Relaxed structures: F-43m BN(100) on P4/nmm BiOCl(001)

10 cells of BN(100) on 4 of BiOCl(001), with [02-1] along [100]; the film is strained by −3.6% and −3.6% in the plane and +1.6% along its normal. The learned potential PET-MAD placed the film on the substrate, for up to three pairs of terminations. DFT then relaxed up to 6 Å on each side of the interface, with the rest of the substrate held and the rest of the film rigid, and the same atoms of each slab alone.

The interface (80 B, 24 Bi, 24 Cl, 80 N and 24 O atoms), relaxed in r2SCAN+rVV10:
232
Lattice="7.7858 0 0 0 7.7858 0 0 0 50.4" pbc="T T F"
Cl 1.946 0.005 7.175
Cl 5.839 0.005 7.175
Cl 1.946 3.897 7.175
Cl 5.839 3.897 7.175
Bi 3.888 1.946 8.55
Bi 7.781 1.946 8.55
Bi 3.888 5.839 8.55
Bi 7.781 5.839 8.55
O 3.892 0.004 9.805
O 7.785 0.004 9.805
O 1.945 1.949 9.803
O 5.838 1.949 9.803
O 3.892 3.897 9.805
O 7.785 3.897 9.805
O 1.945 5.842 9.803
O 5.838 5.842 9.803
Bi 1.944 0.005 11.053
Bi 5.837 0.005 11.053
Bi 1.944 3.898 11.053
Bi 5.837 3.898 11.053
Cl 0 1.946 12.393
Cl 3.893 1.946 12.393
Cl 0 5.839 12.393
Cl 3.893 5.839 12.393
Cl 1.946 0 14.567
Cl 5.839 0 14.567
Cl 1.946 3.893 14.567
Cl 5.839 3.893 14.567
Bi 0 1.946 15.898
Bi 3.893 1.946 15.898
Bi 0 5.839 15.898
Bi 3.893 5.839 15.898
O 0 0 17.156
O 3.893 0 17.156
O 1.946 1.946 17.156
O 5.839 1.946 17.156
O 0 3.893 17.156
O 3.893 3.893 17.156
O 1.946 5.839 17.156
O 5.839 5.839 17.156
Bi 1.946 0 18.414
Bi 5.839 0 18.414
Bi 1.946 3.893 18.414
Bi 5.839 3.893 18.414
Cl 0 1.946 19.744
Cl 3.893 1.946 19.744
Cl 0 5.839 19.744
Cl 3.893 5.839 19.744
Cl 1.946 0 21.919
Cl 5.839 0 21.919
Cl 1.946 3.893 21.919
Cl 5.839 3.893 21.919
Bi 3.899 5.842 23.249
Bi 7.778 5.839 23.249
Bi 0 1.949 23.255
Bi 3.891 1.948 23.254
O 0.002 0.002 24.504
O 3.895 -0.001 24.505
O 1.946 1.947 24.504
O 5.838 1.946 24.509
O 0 3.897 24.505
O 3.893 3.893 24.505
O 1.946 5.841 24.5
O 5.839 5.84 24.5
Bi 1.942 3.902 25.75
Bi 1.952 7.778 25.748
Bi 5.833 3.894 25.761
Bi 5.848 7.785 25.761
Cl 3.929 1.946 27.099
Cl 7.752 1.951 27.111
Cl 3.869 5.824 27.091
Cl 0.024 5.857 27.093
B 4.282 1.172 29.867
B 7.41 2.713 29.865
B 2.735 4.283 29.881
B 5.847 5.838 29.887
B 1.168 7.39 29.878
N 7.778 0.001 30.317
N 5.461 0.769 30.305
N 3.107 1.555 30.326
N 0.799 2.331 30.326
N 6.232 3.116 30.307
N 3.91 3.888 30.32
N 1.553 4.67 30.312
N 7.023 5.444 30.325
N 4.671 6.232 30.324
N 2.35 7.004 30.312
B 2.731 0.389 31.241
B 0.399 1.166 31.239
B 5.847 1.943 31.23
B 3.507 2.722 31.24
B 1.173 3.498 31.241
B 6.624 4.278 31.239
B 4.29 5.06 31.241
B 1.953 5.837 31.235
B 7.401 6.616 31.242
B 5.066 7.396 31.24
N 1.566 0.78 32.165
N 7.012 1.547 32.159
N 4.681 2.339 32.158
N 2.339 3.105 32.164
N 0.007 3.898 32.163
N 5.452 4.659 32.163
N 3.122 5.454 32.161
N 0.783 6.218 32.159
N 6.237 7.014 32.163
N 3.896 7.778 32.163
B 6.624 0.388 33.079
B 4.289 1.166 33.077
B 1.952 1.943 33.08
B 7.402 2.722 33.077
B 5.067 3.499 33.079
B 2.73 4.278 33.078
B 0.396 5.058 33.079
B 5.845 5.836 33.077
B 3.51 6.617 33.078
B 1.173 7.392 33.078
N 5.456 0.775 33.993
N 3.12 1.554 33.993
N 0.785 2.332 33.993
N 6.234 3.111 33.993
N 3.899 3.89 33.993
N 1.563 4.668 33.993
N 7.013 5.447 33.993
N 4.677 6.225 33.993
N 2.342 7.004 33.993
N 0.006 7.783 33.993
B 2.731 0.386 34.91
B 0.395 1.165 34.91
B 5.845 1.943 34.91
B 3.51 2.722 34.91
B 1.174 3.5 34.91
B 6.624 4.279 34.91
B 4.288 5.057 34.91
B 1.952 5.836 34.91
B 7.402 6.615 34.91
B 5.067 7.393 34.91
N 1.563 0.775 35.827
N 7.013 1.554 35.827
N 4.677 2.332 35.827
N 2.342 3.111 35.827
N 0.006 3.89 35.827
N 5.456 4.668 35.827
N 3.12 5.447 35.827
N 0.785 6.225 35.827
N 6.234 7.004 35.827
N 3.899 7.783 35.827
B 6.624 0.386 36.745
B 4.288 1.165 36.745
B 1.952 1.943 36.745
B 7.402 2.722 36.745
B 5.067 3.5 36.745
B 2.731 4.279 36.745
B 0.395 5.057 36.745
B 5.845 5.836 36.745
B 3.51 6.615 36.745
B 1.174 7.393 36.745
N 5.456 0.775 37.662
N 3.12 1.554 37.662
N 0.785 2.332 37.662
N 6.234 3.111 37.662
N 3.899 3.89 37.662
N 1.563 4.668 37.662
N 7.013 5.447 37.662
N 4.677 6.225 37.662
N 2.342 7.004 37.662
N 0.006 7.783 37.662
B 2.731 0.386 38.579
B 0.395 1.165 38.579
B 5.845 1.943 38.579
B 3.51 2.722 38.579
B 1.174 3.5 38.579
B 6.624 4.279 38.579
B 4.288 5.057 38.579
B 1.952 5.836 38.579
B 7.402 6.615 38.579
B 5.067 7.393 38.579
N 1.563 0.775 39.496
N 7.013 1.554 39.496
N 4.677 2.332 39.496
N 2.342 3.111 39.496
N 0.006 3.89 39.496
N 5.456 4.668 39.496
N 3.12 5.447 39.496
N 0.785 6.225 39.496
N 6.234 7.004 39.496
N 3.899 7.783 39.496
B 6.625 0.386 40.402
B 4.289 1.165 40.401
B 1.953 1.943 40.402
B 7.403 2.722 40.401
B 5.068 3.501 40.402
B 2.732 4.279 40.401
B 0.396 5.058 40.402
B 5.846 5.836 40.401
B 3.51 6.615 40.402
B 1.175 7.393 40.401
N 5.449 0.778 41.322
N 3.128 1.551 41.322
N 0.777 2.335 41.322
N 6.242 3.108 41.322
N 3.892 3.892 41.322
N 1.571 4.666 41.322
N 7.006 5.449 41.322
N 4.685 6.223 41.322
N 2.335 7.006 41.322
N 0.014 7.78 41.322
B 2.732 0.387 42.242
B 0.396 1.164 42.242
B 5.846 1.944 42.242
B 3.511 2.721 42.242
B 1.175 3.501 42.242
B 6.625 4.279 42.242
B 4.289 5.058 42.242
B 1.953 5.836 42.242
B 7.404 6.616 42.242
B 5.068 7.393 42.242
N 3.905 0.015 43.164
N 1.557 0.757 43.167
N 7.019 1.572 43.164
N 4.672 2.314 43.167
N 2.348 3.129 43.164
N 0 3.871 43.167
N 5.462 4.686 43.164
N 3.115 5.428 43.167
N 0.791 6.243 43.164
N 6.229 6.986 43.167
B 6.622 0.387 43.575
B 1.951 1.944 43.575
B 5.065 3.502 43.575
B 0.393 5.059 43.575
B 3.508 6.616 43.575

The strained slab of F-43m BN(100) alone (80 B and 80 N atoms), relaxed in r2SCAN+rVV10:
160
Lattice="7.7858 0 0 0 7.7858 0 0 0 26.88" pbc="T T F"
B 4.287 1.166 6.58
B 7.403 2.725 6.573
B 2.73 4.282 6.579
B 5.847 5.839 6.578
B 1.171 7.399 6.574
N 7.779 0.004 7.011
N 5.468 0.775 7.012
N 3.108 1.561 7.015
N 0.793 2.331 7.013
N 6.226 3.117 7.013
N 3.91 3.889 7.013
N 1.552 4.676 7.013
N 7.026 5.446 7.013
N 4.668 6.231 7.015
N 2.349 7.004 7.013
B 2.731 0.388 7.936
B 0.393 1.167 7.935
B 5.843 1.947 7.935
B 3.511 2.725 7.936
B 1.173 3.504 7.934
B 6.625 4.283 7.934
B 4.289 5.059 7.937
B 1.95 5.84 7.936
B 7.403 6.619 7.934
B 5.068 7.397 7.934
N 1.565 0.788 8.859
N 7.008 1.552 8.86
N 4.68 2.343 8.863
N 2.339 3.106 8.858
N 0.007 3.9 8.86
N 5.457 4.666 8.859
N 3.12 5.454 8.858
N 0.781 6.224 8.861
N 6.237 7.014 8.86
N 3.898 7.776 8.86
B 6.624 0.389 9.777
B 4.287 1.166 9.776
B 1.953 1.947 9.778
B 7.403 2.725 9.777
B 5.068 3.506 9.777
B 2.73 4.28 9.775
B 0.396 5.062 9.777
B 5.846 5.84 9.777
B 3.508 6.615 9.777
B 1.174 7.399 9.776
N 0.006 0 10.691
N 5.456 0.778 10.691
N 3.12 1.557 10.691
N 0.785 2.336 10.691
N 6.234 3.114 10.691
N 3.899 3.893 10.691
N 1.563 4.671 10.691
N 7.013 5.45 10.691
N 4.677 6.229 10.691
N 2.342 7.007 10.691
B 2.731 0.389 11.608
B 0.395 1.168 11.608
B 5.845 1.946 11.608
B 3.51 2.725 11.608
B 1.174 3.503 11.608
B 6.624 4.282 11.608
B 4.288 5.061 11.608
B 1.952 5.839 11.608
B 7.402 6.618 11.608
B 5.067 7.396 11.608
N 3.899 0 12.525
N 1.563 0.778 12.525
N 7.013 1.557 12.525
N 4.677 2.336 12.525
N 2.342 3.114 12.525
N 0.006 3.893 12.525
N 5.456 4.671 12.525
N 3.12 5.45 12.525
N 0.785 6.229 12.525
N 6.234 7.007 12.525
B 6.624 0.389 13.442
B 4.288 1.168 13.442
B 1.952 1.946 13.442
B 7.402 2.725 13.442
B 5.067 3.503 13.442
B 2.731 4.282 13.442
B 0.395 5.061 13.442
B 5.845 5.839 13.442
B 3.51 6.618 13.442
B 1.174 7.396 13.442
N 0.006 0 14.36
N 5.456 0.778 14.36
N 3.12 1.557 14.36
N 0.785 2.336 14.36
N 6.234 3.114 14.36
N 3.899 3.893 14.36
N 1.563 4.671 14.36
N 7.013 5.45 14.36
N 4.677 6.229 14.36
N 2.342 7.007 14.36
B 2.731 0.389 15.277
B 0.395 1.168 15.277
B 5.845 1.946 15.277
B 3.51 2.725 15.277
B 1.174 3.503 15.277
B 6.624 4.282 15.277
B 4.288 5.061 15.277
B 1.952 5.839 15.277
B 7.402 6.618 15.277
B 5.067 7.396 15.277
N 3.899 0 16.194
N 1.563 0.778 16.194
N 7.013 1.557 16.194
N 4.677 2.336 16.194
N 2.342 3.114 16.194
N 0.006 3.893 16.194
N 5.456 4.671 16.194
N 3.12 5.45 16.194
N 0.785 6.229 16.194
N 6.234 7.007 16.194
B 6.625 0.389 17.1
B 4.289 1.168 17.099
B 1.953 1.946 17.1
B 7.403 2.725 17.099
B 5.068 3.504 17.1
B 2.732 4.282 17.099
B 0.396 5.061 17.1
B 5.846 5.839 17.099
B 3.51 6.618 17.1
B 1.175 7.396 17.099
N 5.449 0.781 18.02
N 3.128 1.554 18.02
N 0.777 2.338 18.02
N 6.242 3.112 18.02
N 3.892 3.895 18.02
N 1.571 4.669 18.02
N 7.006 5.452 18.02
N 4.685 6.226 18.02
N 2.335 7.01 18.02
N 0.014 7.783 18.02
B 2.732 0.39 18.939
B 0.396 1.167 18.939
B 5.846 1.947 18.939
B 3.511 2.724 18.939
B 1.175 3.504 18.939
B 6.625 4.282 18.939
B 4.289 5.061 18.939
B 1.953 5.839 18.939
B 7.404 6.619 18.939
B 5.068 7.396 18.939
N 3.905 0.018 19.862
N 1.557 0.76 19.865
N 7.019 1.575 19.862
N 4.672 2.317 19.865
N 2.348 3.132 19.862
N 0 3.874 19.865
N 5.462 4.689 19.862
N 3.115 5.432 19.865
N 0.791 6.247 19.862
N 6.229 6.989 19.865
B 6.622 0.39 20.273
B 1.951 1.948 20.273
B 5.065 3.505 20.273
B 0.393 5.062 20.273
B 3.508 6.619 20.273

The interface (80 B, 24 Bi, 24 Cl, 80 N and 24 O atoms), relaxed in r2SCAN+rVV10:
232
Lattice="7.7858 0 0 0 7.7858 0 0 0 50.4" pbc="T T F"
Cl 1.946 0.005 6.537
Cl 5.839 0.005 6.537
Cl 1.946 3.897 6.537
Cl 5.839 3.897 6.537
Bi 3.888 1.946 7.913
Bi 7.781 1.946 7.913
Bi 3.888 5.839 7.913
Bi 7.781 5.839 7.913
O 3.892 0.004 9.167
O 7.785 0.004 9.167
O 1.945 1.949 9.166
O 5.838 1.949 9.166
O 3.892 3.897 9.167
O 7.785 3.897 9.167
O 1.945 5.842 9.166
O 5.838 5.842 9.166
Bi 1.944 0.005 10.416
Bi 5.837 0.005 10.416
Bi 1.944 3.898 10.416
Bi 5.837 3.898 10.416
Cl 0 1.946 11.755
Cl 3.893 1.946 11.755
Cl 0 5.839 11.755
Cl 3.893 5.839 11.755
Cl 1.946 0 13.93
Cl 5.839 0 13.93
Cl 1.946 3.893 13.93
Cl 5.839 3.893 13.93
Bi 0 1.946 15.261
Bi 3.893 1.946 15.261
Bi 0 5.839 15.261
Bi 3.893 5.839 15.261
O 0 0 16.519
O 3.893 0 16.519
O 1.946 1.946 16.519
O 5.839 1.946 16.519
O 0 3.893 16.519
O 3.893 3.893 16.519
O 1.946 5.839 16.519
O 5.839 5.839 16.519
Bi 1.946 0 17.777
Bi 5.839 0 17.777
Bi 1.946 3.893 17.777
Bi 5.839 3.893 17.777
Cl 0 1.946 19.107
Cl 3.893 1.946 19.107
Cl 0 5.839 19.107
Cl 3.893 5.839 19.107
Cl 1.946 0 21.282
Cl 5.839 0 21.282
Cl 1.946 3.893 21.282
Cl 5.839 3.893 21.282
Bi 0 1.945 22.617
Bi 3.891 1.95 22.613
Bi 0 5.837 22.614
Bi 3.891 5.843 22.604
O 3.893 0 23.858
O 1.948 1.95 23.861
O 5.836 1.947 23.858
O 3.889 3.904 23.86
O 7.784 3.892 23.863
O 1.952 5.84 23.863
O 5.834 5.838 23.86
O 0.001 7.78 23.86
Bi 5.83 0 25.112
Bi 1.955 3.895 25.118
Bi 5.836 3.901 25.116
Bi 1.948 7.779 25.114
Cl 0.002 1.948 26.392
Cl 3.893 1.948 26.449
Cl 7.784 5.84 26.443
Cl 3.89 5.841 26.505
N 4.644 0.388 29.226
N 3.058 3.506 29.226
N 6.19 5.055 29.23
N 1.515 6.626 29.228
N 7.742 1.949 29.251
B 7.434 1.019 30.186
B 4.942 1.315 30.174
B 2.761 2.577 30.174
B 0.267 2.876 30.187
B 5.883 4.132 30.179
B 3.381 4.431 30.171
B 1.206 5.7 30.173
B 6.5 5.985 30.172
B 4.324 7.251 30.173
B 1.82 7.547 30.18
N 6.185 1.17 31.049
N 3.853 1.949 31.04
N 1.518 2.725 31.049
N 4.631 4.281 31.041
N 2.296 5.065 31.042
N 7.746 5.842 31.047
N 5.411 6.617 31.042
N 3.074 7.4 31.043
N 0.734 0.39 31.053
N 6.967 3.504 31.053
B 3.45 0.786 31.967
B 1.14 1.554 31.972
B 6.564 2.34 31.972
B 4.255 3.111 31.969
B 1.894 3.9 31.97
B 7.366 4.67 31.97
B 5.008 5.455 31.965
B 2.695 6.228 31.969
B 0.334 7.012 31.972
B 5.811 7.782 31.97
N 4.63 0.392 32.883
N 2.296 1.171 32.889
N 7.746 1.949 32.886
N 5.41 2.727 32.889
N 3.075 3.506 32.884
N 0.737 4.286 32.888
N 6.186 5.064 32.884
N 3.853 5.841 32.885
N 1.515 6.621 32.884
N 6.965 7.399 32.889
B 1.906 0.003 33.799
B 7.356 0.781 33.799
B 5.02 1.56 33.799
B 2.684 2.338 33.799
B 0.348 3.117 33.799
B 5.798 3.896 33.799
B 3.463 4.674 33.799
B 1.127 5.453 33.799
B 6.577 6.231 33.799
B 4.241 7.01 33.799
N 0.738 0.392 34.716
N 6.188 1.171 34.716
N 3.852 1.949 34.716
N 1.516 2.728 34.716
N 6.966 3.506 34.716
N 4.631 4.285 34.716
N 2.295 5.063 34.716
N 7.745 5.842 34.716
N 5.409 6.621 34.716
N 3.073 7.399 34.716
B 5.798 0.003 35.633
B 3.463 0.781 35.633
B 1.127 1.56 35.633
B 6.577 2.338 35.633
B 4.241 3.117 35.633
B 1.906 3.896 35.633
B 7.356 4.674 35.633
B 5.02 5.453 35.633
B 2.684 6.231 35.633
B 0.348 7.01 35.633
N 4.631 0.392 36.551
N 2.295 1.171 36.551
N 7.745 1.949 36.551
N 5.409 2.728 36.551
N 3.073 3.506 36.551
N 0.738 4.285 36.551
N 6.188 5.063 36.551
N 3.852 5.842 36.551
N 1.516 6.621 36.551
N 6.966 7.399 36.551
B 1.906 0.003 37.468
B 7.356 0.781 37.468
B 5.02 1.56 37.468
B 2.684 2.338 37.468
B 0.348 3.117 37.468
B 5.798 3.896 37.468
B 3.463 4.674 37.468
B 1.127 5.453 37.468
B 6.577 6.231 37.468
B 4.241 7.01 37.468
N 0.738 0.392 38.385
N 6.188 1.171 38.385
N 3.852 1.949 38.385
N 1.516 2.728 38.385
N 6.966 3.506 38.385
N 4.631 4.285 38.385
N 2.295 5.063 38.385
N 7.745 5.842 38.385
N 5.409 6.621 38.385
N 3.073 7.399 38.385
B 5.798 0.003 39.302
B 3.463 0.781 39.302
B 1.127 1.56 39.302
B 6.577 2.338 39.302
B 4.241 3.117 39.302
B 1.906 3.896 39.302
B 7.356 4.674 39.302
B 5.02 5.453 39.302
B 2.684 6.231 39.302
B 0.348 7.01 39.302
N 4.63 0.391 40.218
N 2.295 1.17 40.224
N 7.744 1.948 40.218
N 5.409 2.728 40.224
N 3.073 3.506 40.218
N 0.738 4.285 40.224
N 6.187 5.063 40.218
N 3.852 5.842 40.224
N 1.516 6.62 40.218
N 6.966 7.399 40.224
B 7.361 0.796 41.12
B 5.016 1.545 41.12
B 2.69 2.353 41.12
B 0.344 3.102 41.12
B 5.804 3.91 41.12
B 3.458 4.659 41.12
B 1.133 5.467 41.12
B 6.573 6.216 41.12
B 4.247 7.025 41.12
B 1.901 7.773 41.12
N 0.738 0.391 42.059
N 6.188 1.17 42.059
N 3.852 1.949 42.059
N 1.516 2.727 42.059
N 6.966 3.506 42.059
N 4.631 4.284 42.059
N 2.295 5.063 42.059
N 7.745 5.841 42.059
N 5.409 6.62 42.059
N 3.073 7.398 42.059
B 3.22 0.863 42.912
B 1.367 1.479 42.911
B 6.334 2.42 42.912
B 4.482 3.036 42.911
B 1.662 3.977 42.912
B 7.596 4.593 42.911
B 4.777 5.534 42.912
B 2.925 6.151 42.911
B 0.105 7.091 42.912
B 6.039 7.708 42.911
N 2.294 1.172 43.883
N 5.408 2.729 43.883
N 0.737 4.286 43.883
N 3.851 5.843 43.883
N 6.965 7.4 43.883
